Relaxed surfaces of Cu2BeGeTe4 (I-4)

Miller indices refer to the conventional cell with roughly a = 6.0 Å, c = 11.8 Å. A slab's termination, or an adsorbate's site, needn't be the most stable one. Unless it was free, the lattice is the bulk crystal's, which may come from another functional.

A (100) slab (4 Be, 8 Cu, 4 Ge and 16 Te atoms), relaxed in r2SCAN+rVV10:
32
Lattice="5.8506 0 0 0 11.4042 0 0 0 25.8794" pbc="T T F"
Te 4.112 4.972 6.976
Te 2.033 6.961 7.154
Be 0.024 5.861 8.511
Ge 3.555 8.836 8.53
Cu 3.372 3.355 8.69
Cu 5.213 10.555 8.915
Te 1.356 4.283 9.83
Te 4.216 1.287 9.852
Te 1.556 9.919 9.952
Te 4.563 7.037 10.14
Ge 5.798 2.749 11.42
Cu 2.886 5.602 11.391
Be 2.83 11.371 11.404
Cu 0.104 8.576 11.54
Te 1.491 1.278 12.906
Te 4.377 10.033 12.88
Te 4.398 4.331 13
Te 1.434 6.98 12.973
Cu 2.821 2.874 14.339
Be 0.095 5.668 14.475
Ge 2.978 8.451 14.459
Cu 0.04 11.304 14.488
Te 4.213 1.335 15.74
Te 1.369 4.216 15.928
Te 4.56 6.989 16.028
Te 1.569 9.985 16.05
Cu 3.563 4.853 16.965
Cu 5.404 9.057 17.19
Ge 5.221 3.134 17.35
Be 2.902 0.159 17.368
Te 0.893 1.259 18.725
Te 4.664 10.674 18.903

A (110) slab (3 Be, 6 Cu, 3 Ge and 12 Te atoms), relaxed in r2SCAN+rVV10 with the first 8 atoms held:
24
Lattice="7.0447 0 0 -2.1859 6.697 0 0 0 24.7096" pbc="T T F"
Cu 3.522 0 11.349
Te 5.944 0.768 11.267
Ge -1.093 3.349 11.349
Te 1.358 4.156 11.432
Cu 0 0 13.418
Te 2.349 0.953 13.393
Be 2.429 3.349 13.418
Te 4.682 4.168 13.443
Te 1.533 4.02 6.942
Ge 1.36 6.623 7.039
Te 6.097 0.675 7.084
Cu -0.629 3.083 7.732
Be 0.005 0.021 9.211
Cu 2.359 3.302 9.241
Te 4.756 4.257 9.196
Te 2.326 0.763 9.251
Te 1.248 4.084 15.414
Te 6 0.912 15.549
Ge 1.37 6.694 15.55
Cu 5.791 3.494 15.716
Cu 2.828 3.139 17.079
Be -1.903 6.344 17.081
Te 2.356 0.733 17.713
Te 4.864 4.241 17.96

A (114) slab (5 Be, 10 Cu, 5 Ge and 20 Te atoms), relaxed in r2SCAN+rVV10 with the first 16 atoms held:
40
Lattice="8.274 0 0 4.137 10.0485 0 0 0 24.824" pbc="T T F"
Te 6.123 7.424 10.568
Te 10.425 7.383 10.596
Cu 6.205 9.963 10.651
Ge 10.342 9.963 10.651
Te 8.299 0.839 11.848
Cu 4.137 3.236 11.825
Be 8.274 3.236 11.825
Te 4.112 0.703 11.941
Te 1.986 4.017 12.916
Te 6.288 3.977 12.944
Ge 6.205 6.557 12.999
Cu 10.342 6.557 12.999
Te 8.299 7.481 14.195
Cu 4.137 9.878 14.173
Be 8.274 9.878 14.173
Te 4.112 7.345 14.289
Te 3.477 7.258 6.965
Te 8.865 7.413 6.957
Cu 4.18 9.508 7.651
Be 8.413 9.597 7.676
Ge 2.057 3.378 7.777
Te 2.2 0.597 8.163
Te 6.233 0.82 8.155
Cu 6.176 3.194 8.869
Be 4.034 6.637 9.303
Cu 8.289 6.702 9.37
Te 8.37 4.116 9.535
Te 4.017 4.205 9.467
Te 2.108 0.594 15.348
Te 6.142 0.581 15.342
Cu 6.216 3.19 15.405
Ge 1.999 3.274 15.463
Be 4.266 6.426 16.551
Te 4.165 3.99 16.708
Cu 8.222 6.687 16.676
Te 8.174 4.097 16.787
Cu 6.949 8.978 17.118
Ge 9.265 9.285 17.48
Te 10.525 7.08 17.838
Te 6.04 6.917 18.101

A (211) slab (5 Be, 10 Cu, 5 Ge and 20 Te atoms), relaxed in r2SCAN+rVV10 with the first 15 atoms held:
40
Lattice="7.0447 0 0 -0.2436 10.8641 0 0 0 26.7084" pbc="T T F"
Te 4.535 5.302 10.95
Cu 2.186 6.192 11.29
Te 3.544 1.593 11.544
Ge 1.093 2.309 11.928
Te 2.009 8.54 12.23
Be 6.801 9.289 12.565
Te 1.086 4.663 12.987
Cu 5.708 5.405 13.203
Te 6.964 0.63 13.5
Cu 4.615 1.521 13.84
Te 5.73 7.786 14.094
Ge 3.279 8.501 14.478
Te 4.438 3.869 14.781
Be 2.186 4.617 15.116
Te 3.271 10.856 15.537
Te 4.335 6.53 7.153
Te 3.776 3.646 7.565
Te 2.421 10.122 7.934
Be 2.471 7.818 8.023
Cu 1.56 3.791 8.578
Te 1.045 6.205 8.979
Cu 0.402 10.631 9.271
Ge 5.674 7.004 9.41
Te 6.942 2.226 9.571
Be 4.611 3.171 9.856
Te 5.596 9.413 10.404
Cu 3.048 10.123 10.439
Cu 1.075 0.674 15.854
Te 2.046 6.824 16.074
Cu 6.669 7.52 16.461
Te 1.003 3.14 16.594
Ge 5.583 3.898 17.15
Te 6.62 9.895 17.356
Be 4.422 10.788 17.759
Cu 3.646 7.29 17.926
Te 5.777 6.13 18.385
Cu 2.328 2.287 18.473
Te 4.753 2.107 18.855
Ge 1.527 0.145 18.952
Te 3.251 9.339 19.335

A (211) slab (7 Be, 14 Cu, 7 Ge and 28 Te atoms), relaxed in r2SCAN+rVV10 with the first 20 atoms held:
56
Lattice="7.0447 0 0 -0.2436 10.8641 0 0 0 31.8088" pbc="T T F"
Te 1.086 4.663 12.987
Cu 5.708 5.405 13.203
Te 6.964 0.63 13.5
Cu 4.615 1.521 13.84
Te 5.73 7.786 14.094
Ge 3.279 8.501 14.478
Te 4.438 3.869 14.781
Be 2.186 4.617 15.116
Te 3.271 10.856 15.537
Cu 1.093 0.733 15.753
Te 2.105 6.823 16.05
Cu 6.801 7.713 16.391
Te 1.115 3.114 16.644
Ge 5.708 3.829 17.028
Te 6.624 10.061 17.331
Be 4.372 10.81 17.666
Te 5.701 6.184 18.087
Cu 3.279 6.926 18.303
Te 4.535 2.151 18.601
Cu 2.186 3.042 18.941
Te 4.34 6.546 7.191
Te 3.819 3.68 7.555
Te 2.409 10.107 7.826
Be 2.444 7.814 8.022
Cu 1.592 3.781 8.549
Te 1.025 6.182 8.956
Cu 0.422 10.619 9.214
Te 6.969 2.221 9.531
Ge 5.658 6.96 9.467
Be 4.659 3.205 9.835
Te 5.605 9.407 10.342
Cu 3.06 10.12 10.314
Te 4.512 5.274 11.044
Cu 2.15 6.189 11.263
Te 3.609 1.576 11.414
Ge 1.131 2.286 11.881
Te 2.029 8.58 12.125
Be 6.772 9.281 12.504
Te 3.3 9.279 19.253
Ge 0.826 10.046 19.636
Te 2.039 5.382 19.918
Be 6.838 6.158 20.223
Te 1.099 1.573 20.681
Cu 5.689 2.212 20.956
Te 6.662 8.347 21.215
Cu 4.246 9.051 21.619
Te 5.638 4.678 21.705
Ge 3.181 5.435 22.29
Te 4.443 0.575 22.475
Be 2.25 1.472 22.894
Cu 1.217 8.825 23.062
Te 3.343 7.663 23.535
Cu -0.081 3.832 23.588
Te 2.341 3.651 23.996
Ge 6.154 1.69 24.066
Te 1.072 0.017 24.462

A (100) slab (6 Be, 12 Cu, 6 Ge and 24 Te atoms), relaxed in r2SCAN+rVV10 with the first 20 atoms held:
48
Lattice="5.8506 0 0 0 11.4042 0 0 0 31.73" pbc="T T F"
Te 1.538 1.341 12.899
Te 4.347 10.063 12.864
Te 4.429 4.361 13.015
Te 1.387 7.044 12.981
Cu 0 0 14.402
Cu 2.925 2.851 14.402
Be 0 5.702 14.402
Ge 2.925 8.553 14.402
Te 1.422 4.361 15.789
Te 4.464 7.044 15.824
Te 4.312 1.341 15.906
Te 1.504 10.063 15.941
Be 2.925 0 17.328
Ge 0 2.851 17.328
Cu 2.925 5.702 17.328
Cu 0 8.553 17.328
Te 1.538 1.341 18.749
Te 4.347 10.063 18.715
Te 1.387 7.044 18.831
Te 4.429 4.361 18.866
Te 4.119 5.02 6.968
Te 2.031 7.004 7.145
Be 0.027 5.908 8.509
Ge 3.55 8.868 8.533
Cu 3.396 3.404 8.692
Cu 5.206 10.585 8.909
Te 1.385 4.351 9.828
Te 4.254 1.338 9.852
Te 1.558 9.978 9.943
Te 4.554 7.07 10.141
Be 2.854 0.017 11.39
Ge 5.842 2.813 11.41
Cu 2.885 5.654 11.444
Cu 0.09 8.633 11.512
Cu 2.835 2.931 20.218
Be 0.071 5.719 20.34
Ge 2.934 8.515 20.32
Cu 0.04 11.356 20.286
Te 4.222 1.367 21.589
Te 1.367 4.276 21.787
Te 4.522 7.04 21.878
Te 1.54 10.053 21.902
Cu 3.57 4.883 22.821
Cu 5.38 9.106 23.038
Be 2.898 0.205 23.221
Ge 5.226 3.166 23.197
Te 0.894 1.302 24.585
Te 4.657 10.722 24.763
